Relaxed structures: Ti2MnTe6

One point defect at a time was put into Ti2MnTe6: Mn-on-Ti antisite; Te vacancy (site 1 of 3). The perfect cell has 36 atoms. Its lattice was held, and the atoms relaxed.

Ti2MnTe6 (P-3m1), spin-polarized, relaxed in r2SCAN+rVV10:
{"group": "P-3m1", "cell": {"a": 3.812, "c": 19.468}, "sites": [["Mn", "1a", 0, 0, 0], ["Te", "2d", "1/3", "2/3", 0.0792], ["Te", "2d", "1/3", "2/3", 0.4179], ["Te", "2d", "1/3", "2/3", 0.7549], ["Ti", "2c", 0, 0, 0.3316]]}

A neutral Mn-on-Ti antisite in Ti2MnTe6 (P-3m1), 36-atom cell, spin-polarized, relaxed in r2SCAN+rVV10:
{"group": "P3m1", "cell": {"a": 7.624, "c": 19.468}, "sites": [["Mn", "1a", 0, 0, 0.3266], ["Mn", "1a", 0, 0, 0.9966], ["Mn", "3d", 0.5001, 0.0002, 0.9969], ["Te", "1b", "1/3", "2/3", 0.0772], ["Te", "1b", "1/3", "2/3", 0.4128], ["Te", "1b", "1/3", "2/3", 0.7504], ["Te", "1c", "2/3", "1/3", 0.2398], ["Te", "1c", "2/3", "1/3", 0.5769], ["Te", "1c", "2/3", "1/3", 0.9173], ["Te", "3d", 0.1661, 0.3321, 0.2409], ["Te", "3d", 0.1667, 0.3334, 0.9176], ["Te", "3d", 0.1667, 0.3335, 0.5775], ["Te", "3d", 0.3327, 0.1663, 0.0758], ["Te", "3d", 0.3329, 0.1664, 0.4113], ["Te", "3d", 0.3335, 0.1667, 0.7504], ["Ti", "1a", 0, 0, 0.6639], ["Ti", "3d", 0.0001, 0.5001, 0.3263], ["Ti", "3d", 0.5001, 0.0002, 0.6639]]}

A neutral Mn-on-Ti antisite in Ti2MnTe6 (P-3m1), 36-atom cell, spin-polarized, relaxed in rVV10:
{"group": "P3m1", "cell": {"a": 7.68, "c": 19.394}, "sites": [["Mn", "1a", 0, 0, 0.326], ["Mn", "1a", 0, 0, 0.996], ["Mn", "3d", 0.0003, 0.5002, 0.9962], ["Te", "1b", "1/3", "2/3", 0.0764], ["Te", "1b", "1/3", "2/3", 0.4141], ["Te", "1b", "1/3", "2/3", 0.7534], ["Te", "1c", "2/3", "1/3", 0.2374], ["Te", "1c", "2/3", "1/3", 0.5758], ["Te", "1c", "2/3", "1/3", 0.9171], ["Te", "3d", 0.164, 0.3279, 0.2393], ["Te", "3d", 0.1667, 0.3334, 0.5769], ["Te", "3d", 0.1667, 0.3334, 0.9168], ["Te", "3d", 0.3284, 0.1642, 0.4121], ["Te", "3d", 0.3333, 0.1666, 0.0752], ["Te", "3d", 0.3335, 0.1668, 0.7535], ["Ti", "1a", 0, 0, 0.6651], ["Ti", "3d", 0.5, 0.0001, 0.3257], ["Ti", "3d", 0.5001, 0.0003, 0.665]]}

A neutral Te vacancy (site 1 of 3) in Ti2MnTe6 (P-3m1), 36-atom cell, spin-polarized, relaxed in r2SCAN+rVV10:
{"group": "P3m1", "cell": {"a": 7.624, "c": 19.468}, "sites": [["Mn", "1c", "2/3", "1/3", 0.9999], ["Mn", "3d", 0.1817, 0.3633, 0.9935], ["Te", "1a", 0, 0, 0.4139], ["Te", "1a", 0, 0, 0.7501], ["Te", "1b", "1/3", "2/3", 0.241], ["Te", "1b", "1/3", "2/3", 0.5768], ["Te", "1b", "1/3", "2/3", 0.9006], ["Te", "3d", 0.001, 0.5005, 0.0787], ["Te", "3d", 0.3286, 0.1643, 0.9235], ["Te", "3d", 0.3321, 0.166, 0.2405], ["Te", "3d", 0.3329, 0.1665, 0.5766], ["Te", "3d", 0.5002, 0.0005, 0.4133], ["Te", "3d", 0.5003, 0.0006, 0.7492], ["Ti", "1c", "2/3", "1/3", 0.3269], ["Ti", "1c", "2/3", "1/3", 0.6624], ["Ti", "3d", 0.1666, 0.3332, 0.3273], ["Ti", "3d", 0.1666, 0.3333, 0.6631]]}

A neutral Te vacancy (site 1 of 3) in Ti2MnTe6 (P-3m1), 36-atom cell, spin-polarized, relaxed in rVV10:
{"group": "P3m1", "cell": {"a": 7.68, "c": 19.394}, "sites": [["Mn", "1c", "2/3", "1/3", 0.9996], ["Mn", "3d", 0.18, 0.36, 0.9939], ["Te", "1a", 0, 0, 0.4145], ["Te", "1a", 0, 0, 0.7534], ["Te", "1b", "1/3", "2/3", 0.238], ["Te", "1b", "1/3", "2/3", 0.5762], ["Te", "1b", "1/3", "2/3", 0.9026], ["Te", "3d", 0.0023, 0.5012, 0.0786], ["Te", "3d", 0.3282, 0.1641, 0.9226], ["Te", "3d", 0.3314, 0.1657, 0.237], ["Te", "3d", 0.3333, 0.1666, 0.5762], ["Te", "3d", 0.5002, 0.0004, 0.7526], ["Te", "3d", 0.5003, 0.0007, 0.4138], ["Ti", "1c", "2/3", "1/3", 0.3252], ["Ti", "1c", "2/3", "1/3", 0.6638], ["Ti", "3d", 0.1665, 0.333, 0.3261], ["Ti", "3d", 0.1666, 0.3331, 0.6643]]}
